Relaxed surfaces of Ca3Zn3Te2O12 (Ia-3d)

Miller indices refer to the conventional cell with roughly a = 12.6 Å. A slab's termination, or an adsorbate's site, needn't be the most stable one. Unless it was free, the lattice is the bulk crystal's, which may come from another functional.

A (110) slab (24 Ca, 96 O, 16 Te and 24 Zn atoms), relaxed in r2SCAN with the first 84 atoms held:
160
Lattice="10.8904 0 0 -3.6301 10.2676 0 0 0 32.5987" pbc="T T F"
O 4.965 0.752 11.751
O -3.15 9.515 11.751
O -0.61 5.05 11.956
O 2.425 5.218 11.956
O 10.021 1.383 12.432
Zn 8.168 1.925 12.353
Ca 0.908 3.209 12.353
Ca 0.908 7.059 12.353
Zn 4.538 8.342 12.353
O 2.685 8.885 12.432
O 4.835 3.869 12.638
O 7.871 6.398 12.638
O 7.871 3.786 12.783
O 4.835 6.482 12.783
O 1.594 1.073 13.259
O 0.221 9.194 13.259
Te 0 0 13.464
Te 5.445 0 13.464
Te -1.815 5.134 13.464
Te 3.63 5.134 13.464
O 7.039 1.073 13.67
O 5.667 9.194 13.67
O 2.425 3.786 14.146
O -0.61 6.482 14.146
O -0.61 3.869 14.291
O 2.425 6.398 14.291
O 4.576 1.383 14.497
O -2.761 8.885 14.497
Zn 2.723 1.925 14.576
Ca 6.353 3.209 14.576
Ca 6.353 7.059 14.576
Zn -0.908 8.342 14.576
O 4.835 5.05 14.973
O 7.871 5.218 14.973
O 10.41 0.752 15.178
O 2.296 9.515 15.178
Ca 8.168 0 15.687
Zn -0.908 2.567 15.687
Ca 0.908 5.134 15.687
Zn 2.723 7.701 15.687
O 8.13 2.365 16.197
O 4.576 7.903 16.197
O 2.296 1.459 16.402
O -0.481 8.809 16.402
Ca 4.538 0.642 16.799
Zn 4.538 4.492 16.799
Zn 8.168 5.776 16.799
Ca -2.723 9.626 16.799
O 5.667 2.926 16.878
O 7.039 7.342 16.878
O 0.221 3.281 17.084
O 1.594 6.986 17.084
O 2.685 4.152 17.229
O -0.87 6.115 17.229
O 6.78 0.707 17.705
O 5.926 9.561 17.705
Te 1.815 2.567 17.91
Te 7.26 2.567 17.91
Te 0 7.701 17.91
Te 5.445 7.701 17.91
O 7.741 4.427 18.116
O 4.965 5.84 18.116
O 0.946 0.982 18.592
O 0.87 9.286 18.592
O 3.409 1.853 18.737
O -1.594 8.415 18.737
O 8.854 2.208 18.943
O 3.851 8.06 18.943
Zn 9.983 0.642 19.022
Ca -0.908 4.492 19.022
Ca 2.723 5.776 19.022
Zn 2.723 9.626 19.022
O 1.335 3.675 19.419
O 0.481 6.593 19.419
O 6.391 2.769 19.624
O 6.315 7.498 19.624
Ca 2.723 0 20.134
Zn 4.538 2.567 20.134
Ca 6.353 5.134 20.134
Zn -2.723 7.701 20.134
O 4.111 4.381 20.643
O 8.595 5.886 20.643
O 9.686 0.084 20.848
O 3.02 10.184 20.848
O 6.831 3.741 7.497
O 5.875 6.526 7.497
O 3.247 2.19 7.797
O -1.432 8.077 7.797
Ca 4.744 4.521 7.954
Ca 7.961 5.746 7.954
Zn 4.527 0.881 8.126
Zn -2.712 9.387 8.126
O 6.339 1.032 8.324
O 8.993 2.078 8.346
O 3.712 8.19 8.346
O 6.366 9.235 8.324
O 2.396 4.367 8.803
O -0.581 5.901 8.803
Te 7.33 2.6 8.934
Te 5.375 7.668 8.934
O 1.279 0.785 9.054
Te 1.948 2.577 9.143
Te -0.133 7.691 9.143
O 0.536 9.482 9.054
O 5.644 3.284 9.771
O 8.071 4.245 9.788
O 4.635 6.023 9.788
O 7.062 6.984 9.771
Ca 9.834 0.666 9.97
O 0.334 3.012 10.04
O 1.481 7.256 10.04
Ca 2.872 9.602 9.97
Zn -0.969 4.461 10.107
Zn 2.784 5.807 10.107
O 7.655 1.476 10.543
O 5.051 8.791 10.543
O 2.799 2.261 10.766
O -0.984 8.007 10.766
Ca 6.353 5.134 11.214
Zn 4.717 2.558 11.252
Zn 7.989 7.71 11.252
Ca 2.723 0 11.439
Ca 8.202 1.957 21.196
Zn 0.909 3.207 21.235
Zn 0.906 7.061 21.235
Ca 4.503 8.31 21.196
O -0.974 3.709 21.267
O 2.789 6.559 21.267
O 4.249 1.292 21.514
O -2.434 8.975 21.514
O 1.215 1.355 21.694
O 0.6 8.913 21.694
O 7.453 4.076 22.125
O 5.252 6.192 22.125
Te 5.392 0.024 22.364
Te -1.786 5.104 22.365
Te 3.601 5.164 22.365
Te -3.577 10.244 22.364
O 2.019 4.113 22.498
O -0.203 6.154 22.498
O 6.694 1.38 23.057
Zn 6.123 3.211 23.124
Zn 6.582 7.057 23.124
O 6.012 8.888 23.057
O 9.665 1.255 23.19
O 3.041 9.013 23.19
O 4.415 3.755 23.417
O 8.29 6.513 23.417
Ca 2.714 1.92 23.666
Ca -0.899 8.347 23.666
O 4.332 0.135 23.899
O -2.517 10.133 23.899
O -1.301 4.212 23.964
O 3.116 6.055 23.964
Ca 8.168 0 24.198
Zn -0.308 2.545 24.205
Zn 2.123 7.723 24.205
Ca 0.908 5.134 24.471
O 1.243 2.946 24.997
O 0.572 7.322 24.997

A (110) slab (24 Ca, 96 O, 16 Te and 24 Zn atoms), relaxed in r2SCAN:
160
Lattice="10.8904 0 0 -3.6301 10.2676 0 0 0 32.804" pbc="T T F"
Te 6.567 3.411 7.435
Te -0.198 7.914 7.575
O 4.972 4.334 7.657
O 7.701 4.813 7.831
O 0.668 9.498 8.11
O 1.508 1.298 8.236
O -1.743 8.444 8.419
O 3.361 7.697 8.536
O 9.144 2.391 8.553
O 2.26 2.503 8.562
Ca 3.175 5.572 8.615
Ca -1.12 4.474 8.738
Zn -0.313 1.315 8.816
O 0.42 6.576 8.771
Zn 2.406 9.179 8.827
O 1.398 3.596 8.964
O 6.458 2.723 9.224
O 6.19 7.309 9.469
Ca 2.671 0.018 9.828
Zn 7.909 7.753 9.819
Ca 6.412 5.263 9.96
Zn 4.77 2.614 10.055
O 9.915 0.155 10.3
O 8.704 5.943 10.31
O 2.988 10.203 10.348
O 4.158 4.342 10.361
Ca 4.591 8.227 10.532
Ca 8.242 1.894 10.634
Zn 0.923 6.959 10.742
Zn 0.954 3.269 10.89
O 2.729 6.371 10.931
O -0.88 3.781 10.964
O 4.214 1.198 11.093
O 0.674 8.861 11.169
O -2.35 9.016 11.172
O 1.259 1.385 11.274
O 7.542 4.05 11.764
Te 0.03 0.017 11.933
O 5.18 6.19 11.882
Te 1.859 10.211 11.919
Te -1.769 5.152 11.996
Te 3.626 5.112 12.063
O -0.158 6.212 12.172
O 2.054 4.012 12.26
O 6.657 1.333 12.552
O 6.056 8.953 12.56
O 9.702 1.284 12.729
O 3.042 8.968 12.753
O 4.524 3.697 13.034
O 8.226 6.526 13.019
Ca -0.879 8.326 13.049
Ca 2.721 1.899 13.116
Zn 6.408 3.185 13.068
Zn 6.369 7.124 13.072
O 4.264 0.04 13.414
O -2.417 10.21 13.469
O -1.302 4.392 13.704
O 3.142 5.852 13.766
Ca 4.572 10.252 14.121
Zn -0.892 2.556 14.156
Ca 0.92 5.121 14.235
Zn 2.743 7.696 14.183
O 0.955 2.754 14.71
O 0.886 7.49 14.68
O 6.809 3.667 14.893
O 5.947 6.593 14.898
Zn 4.563 0.614 15.256
Ca 4.57 4.467 15.327
Ca 8.177 5.773 15.305
Zn -2.703 9.615 15.285
O 3.425 2.176 15.385
O -1.576 8.048 15.354
O 8.872 1.837 15.556
O 3.878 8.415 15.571
O 6.408 0.978 15.696
O 6.337 9.27 15.709
O 2.321 4.405 16.226
O -0.465 5.825 16.193
Te 1.83 2.55 16.416
Te 7.284 2.556 16.397
Te 0.015 7.684 16.388
Te 5.469 7.689 16.407
O 1.35 0.691 16.611
O 0.506 9.539 16.578
O 8.152 4.137 17.095
O 4.593 6.112 17.108
O 5.693 3.281 17.233
O 7.057 6.971 17.248
O 0.239 2.914 17.45
O 1.61 7.31 17.419
Ca 9.992 0.639 17.499
Zn -0.888 4.481 17.519
Zn 2.748 5.748 17.548
Ca 2.755 9.601 17.477
O 7.762 1.459 17.906
O 4.994 8.801 17.911
O 2.701 2.356 18.124
O -0.86 7.888 18.094
Zn 4.558 2.562 18.621
Zn -2.707 7.69 18.648
Ca -0.895 10.255 18.569
Ca 6.387 5.118 18.683
O 4.957 0.718 19.038
O -3.117 9.526 19.1
O -0.602 5.077 19.335
O 2.449 5.174 19.39
Zn 8.184 1.99 19.732
Ca 0.906 7.032 19.688
Zn 4.593 8.319 19.736
O 10.041 1.392 19.785
Ca 0.936 3.192 19.755
O 2.709 8.831 19.77
O 4.857 3.834 20.051
O 7.887 6.418 20.075
O 7.872 3.82 20.244
O 4.842 6.467 20.252
O 0.238 9.146 20.544
O 1.657 1.079 20.632
Te 1.811 10.246 20.741
Te 0.046 0.018 20.808
O 6.995 1.056 20.922
Te 3.674 5.077 20.886
Te -1.785 5.151 20.871
O 5.727 9.184 21.04
O -0.556 6.519 21.53
O 2.489 3.727 21.635
O -0.535 3.882 21.632
O 2.399 6.332 21.711
O -2.695 8.915 21.84
O 4.544 1.238 21.873
Zn -0.861 8.403 21.914
Zn 2.738 1.825 22.062
Ca 6.427 7.028 22.17
Ca 6.406 3.094 22.272
O 2.343 9.476 22.443
O 10.519 0.809 22.494
O 4.803 5.07 22.456
O 8.1 5.289 22.504
Zn 2.955 7.748 22.749
Ca 8.227 0.129 22.844
Zn 9.724 2.62 22.985
Ca 0.856 5.152 22.976
O 8.005 2.175 23.335
O 4.643 7.857 23.58
O -0.417 8.73 23.84
O 2.235 1.442 24.033
Zn 4.222 4.046 23.977
Zn -2.128 6.449 23.988
Ca -2.935 9.608 24.066
Ca 4.99 0.438 24.189
O 0.445 7.636 24.242
O 5.176 2.563 24.268
O 7.329 7.524 24.251
O 0.072 3.31 24.385
O -0.307 6.432 24.568
O 2.483 4.364 24.694
O 5.886 9.947 24.973
O 3.157 9.467 25.147
Te 1.617 2.78 25.229
Te 4.752 8.545 25.369

A (211) slab (24 Ca, 96 O, 16 Te and 24 Zn atoms), relaxed in r2SCAN with the first 66 atoms held:
160
Lattice="10.8904 0 0 0 17.784 0 0 0 25.8645" pbc="T T F"
O 6.65 3.764 10.783
O 1.205 5.128 10.783
O 4.576 12.306 10.818
O 10.021 14.37 10.818
O 2.296 10.4 10.894
O 7.741 16.276 10.894
O 8.854 0.827 11.288
O 3.409 8.065 11.288
Ca 2.723 3.335 11.36
Ca 8.168 5.558 11.36
Zn 2.723 12.227 11.36
Zn 8.168 14.45 11.36
O 3.409 1.032 11.643
O 8.854 7.86 11.643
O 8.13 10.606 11.8
O 2.685 16.07 11.8
Te 1.815 0 12.002
Te 7.26 0 12.002
Zn 9.983 2.223 12.002
Zn 4.538 6.669 12.002
Te 1.815 8.892 12.002
Te 7.26 8.892 12.002
Zn 9.983 11.115 12.002
Zn 4.538 15.561 12.002
O 0.946 1.714 12.204
O 6.391 7.178 12.204
O 5.667 9.924 12.361
O 0.221 16.752 12.361
Zn 6.353 3.335 12.644
Zn 0.908 5.558 12.644
Ca 6.353 12.227 12.644
Ca 0.908 14.45 12.644
O 0.221 9.719 12.716
O 5.667 16.957 12.716
O 6.78 1.508 13.11
O 1.335 7.384 13.11
O 4.5 3.414 13.186
O 9.945 5.478 13.186
O 2.425 12.656 13.221
O 7.871 14.02 13.221
O 10.28 12.511 13.304
O 4.835 14.165 13.304
O 2.036 4.241 13.496
O 7.482 4.651 13.496
O 2.685 9.574 13.587
O 8.13 17.102 13.587
O 9.556 2.732 13.817
O 4.111 6.16 13.817
O 2.296 0.205 13.862
Ca 4.538 1.112 13.927
Ca 9.983 7.781 13.927
O 7.741 8.687 13.862
Zn 4.538 10.004 13.927
Zn 9.983 16.673 13.927
O 4.835 11.83 14.485
O 10.28 14.847 14.485
Ca 0.908 2.223 14.569
Te 3.63 4.446 14.569
Te 9.075 4.446 14.569
Ca 6.353 6.669 14.569
Ca 0.908 11.115 14.569
Te 3.63 13.338 14.569
Te 9.075 13.338 14.569
Ca 6.353 15.561 14.569
O 7.871 11.83 14.653
O 2.425 14.847 14.653
Zn 2.983 12.074 7.98
Zn 8.428 14.602 7.98
O 6.383 3.298 8.132
O 0.938 5.594 8.132
O 1.087 12.331 8.148
O 6.532 14.345 8.148
O 2.938 10.269 8.166
O 8.384 16.407 8.166
O 9.384 13.076 8.337
O 3.938 13.6 8.337
O 9.727 0.814 8.576
O 4.282 8.078 8.576
O 5.94 11.602 8.675
O 0.495 15.074 8.675
O 9.59 9.391 8.82
O 4.145 17.285 8.82
Ca 0.8 10.148 8.95
Ca 6.245 16.528 8.95
Zn 0.524 1.32 9.089
O 1.107 3.069 9.145
O 6.552 5.823 9.145
Zn 5.969 7.572 9.089
Ca 8.173 11.121 9.339
Ca 2.728 15.555 9.339
Ca 8.017 2.063 9.352
Te 5.495 4.249 9.426
Te 0.05 4.643 9.426
Ca 2.571 6.829 9.352
Te 5.521 13.276 9.418
Te 0.076 13.4 9.418
O 4.19 2.891 9.679
O 9.635 6.001 9.679
Zn 4.398 0.963 9.921
Zn 9.843 7.929 9.921
Ca 4.502 9.999 9.914
Ca 9.948 16.677 9.914
O 6.767 8.986 10.126
O 1.322 17.69 10.126
O 10.459 11.7 10.23
O 5.013 14.976 10.23
O 6.365 0.695 10.428
O 9.651 3.537 10.41
O 4.206 5.355 10.41
O 0.919 8.197 10.428
O 7.084 13.084 10.562
O 1.638 13.592 10.562
Ca 8.018 1.129 15.109
Ca 2.573 7.763 15.109
Zn 8.197 10.018 15.232
Zn 2.752 16.658 15.232
O 10.178 0.157 15.378
O 3.122 2.808 15.398
O 8.567 6.084 15.398
O 4.733 8.735 15.378
O 10.716 4.213 15.6
O 5.271 4.679 15.6
O 9.945 9.328 15.664
O 4.5 17.348 15.664
O 2.425 12.486 15.88
O 10.224 12.648 15.912
O 4.778 14.028 15.912
O 7.87 14.19 15.88
O 8.334 3.327 15.983
O 2.889 5.565 15.983
O 6.042 1.741 16.203
O 0.597 7.151 16.203
O 1.642 9.617 16.302
Ca 6.252 12.357 16.341
Ca 0.807 14.319 16.341
O 7.088 17.059 16.302
Zn 6.519 3.581 16.673
Zn 1.074 5.311 16.673
O 1 1.479 16.776
O 6.445 7.413 16.776
O 7.046 10.09 16.827
Zn 2.922 10.84 16.797
Zn 8.367 15.836 16.797
O 1.6 16.586 16.827
Te 5.501 9.043 17.067
Te 0.056 17.633 17.067
Te 5.32 0.306 17.228
Te 10.765 8.586 17.228
Zn 2.586 2.606 17.358
Zn 8.031 6.286 17.358
O 4.684 10.76 17.399
O 10.13 15.916 17.399
Ca 10.266 3.018 17.618
Ca 4.821 5.874 17.618
O 3.92 1.397 17.918
O 9.365 7.495 17.918
O 1.375 3.955 17.977
O 6.82 4.937 17.977
O 9.834 0.775 18.207
O 4.389 8.117 18.207

A (100) slab (24 Ca, 96 O, 16 Te and 24 Zn atoms), relaxed in r2SCAN with the first 68 atoms held:
160
Lattice="12.5752 0 0 0 12.5752 0 0 0 27.5952" pbc="T T F"
O 9.095 1.347 11.598
O 3.481 4.94 11.598
O 9.768 7.635 11.598
O 2.807 11.228 11.598
O 4.94 2.517 11.889
O 7.635 3.771 11.889
O 1.347 8.804 11.889
O 11.228 10.059 11.889
Zn 1.572 0 12.226
Ca 4.716 0 12.226
Zn 7.86 0 12.226
Ca 11.003 0 12.226
Te 3.144 3.144 12.226
Te 9.431 3.144 12.226
Ca 1.572 6.288 12.226
Zn 4.716 6.288 12.226
Ca 7.86 6.288 12.226
Zn 11.003 6.288 12.226
Te 3.144 9.431 12.226
Te 9.431 9.431 12.226
O 11.228 2.517 12.563
O 1.347 3.771 12.563
O 7.635 8.804 12.563
O 4.94 10.059 12.563
O 2.807 1.347 12.853
O 9.768 4.94 12.853
O 3.481 7.635 12.853
O 9.095 11.228 12.853
O 6.624 0.627 13.573
O 5.951 5.66 13.573
O 12.238 6.915 13.573
O 0.337 11.948 13.573
Zn 0 3.144 13.798
Ca 6.288 3.144 13.798
Ca 0 9.431 13.798
Zn 6.288 9.431 13.798
O 8.804 2.807 14.022
O 3.771 3.481 14.022
O 10.059 9.095 14.022
O 2.517 9.768 14.022
O 10.779 0.337 14.742
O 1.796 5.951 14.742
O 8.084 6.624 14.742
O 4.491 12.238 14.742
O 0.627 1.796 15.033
O 11.948 4.491 15.033
O 5.66 8.084 15.033
O 6.915 10.779 15.033
Te 0 0 15.37
Te 6.288 0 15.37
Ca 3.144 1.572 15.37
Zn 9.431 1.572 15.37
Zn 3.144 4.716 15.37
Ca 9.431 4.716 15.37
Te 0 6.288 15.37
Te 6.288 6.288 15.37
Ca 3.144 7.86 15.37
Zn 9.431 7.86 15.37
Zn 3.144 11.003 15.37
Ca 9.431 11.003 15.37
O 5.66 1.796 15.706
O 6.915 4.491 15.706
O 0.627 8.084 15.706
O 11.948 10.779 15.706
O 8.084 0.337 15.997
O 4.491 5.951 15.997
O 10.779 6.624 15.997
O 1.796 12.238 15.997
O 1.982 3.047 7.589
Zn 0 3.144 7.553
O 10.593 3.241 7.589
O 4.305 9.334 7.589
Zn 6.288 9.431 7.553
O 8.27 9.528 7.589
O 1.811 0.099 8.358
O 10.765 6.189 8.358
O 4.477 6.386 8.358
O 8.098 12.476 8.358
Zn 2.829 1.735 8.64
Zn 9.746 4.552 8.64
Zn 3.458 8.023 8.64
Zn 9.117 10.84 8.64
O 12.116 1.574 8.757
O 0.459 4.713 8.757
O 6.747 7.862 8.757
O 5.828 11.001 8.757
Ca 9.684 1.612 8.881
Ca 2.891 4.676 8.881
Ca 9.179 7.9 8.881
Ca 3.396 10.963 8.881
Te 6.403 0.18 9.144
O 4.539 0.651 9.082
O 8.037 5.637 9.082
Te 6.172 6.107 9.144
Te 12.459 6.468 9.144
O 1.749 6.938 9.082
O 10.826 11.924 9.082
Te 0.116 12.395 9.144
O 7.045 1.921 9.363
O 5.53 4.367 9.363
O 11.818 8.208 9.363
O 0.757 10.654 9.363
O 2.502 2.764 10.425
O 10.073 3.524 10.425
O 3.785 9.052 10.425
O 8.79 9.811 10.425
Ca 0 3.144 10.616
Zn 6.288 3.144 10.61
Zn 0 9.431 10.61
Ca 6.288 9.431 10.616
O 0.233 0.433 10.923
O 12.342 5.855 10.923
O 6.055 6.721 10.923
O 6.521 12.142 10.923
O 10.168 2.852 16.601
O 2.407 3.435 16.601
O 8.695 9.14 16.601
O 3.88 9.723 16.601
Ca 0 3.144 17.048
Zn 6.288 3.144 16.97
Zn 0 9.431 16.97
Ca 6.288 9.431 17.048
O 12.21 0.624 17.159
O 0.366 5.663 17.159
O 6.653 6.912 17.159
O 5.922 11.951 17.159
O 3.437 1.316 17.911
O 9.138 4.972 17.911
O 2.85 7.603 17.911
O 9.725 11.26 17.911
O 7.728 2.697 18.262
O 4.847 3.591 18.262
O 11.135 8.984 18.262
O 1.44 9.878 18.262
Te 2.983 3.137 18.352
Te 9.592 3.151 18.352
Te 3.304 9.425 18.352
Te 9.271 9.438 18.352
Ca 7.771 0.092 18.544
Ca 4.804 6.195 18.544
Ca 11.092 6.38 18.544
Ca 1.483 12.483 18.544
Zn 4.807 0.088 18.706
Zn 7.768 6.199 18.706
Zn 1.481 6.376 18.706
Zn 11.094 12.487 18.706
O 9.77 1.383 19.027
O 1.378 2.489 18.997
O 11.197 3.799 18.997
O 2.805 4.904 19.027
O 9.092 7.671 19.027
O 4.909 8.776 18.997
O 7.666 10.087 18.997
O 3.483 11.192 19.027
O 6.075 0.963 19.74
O 6.5 5.325 19.74
O 0.213 7.251 19.74
O 12.362 11.612 19.74
Ca 6.288 3.144 20.023
Ca 0 9.431 20.023
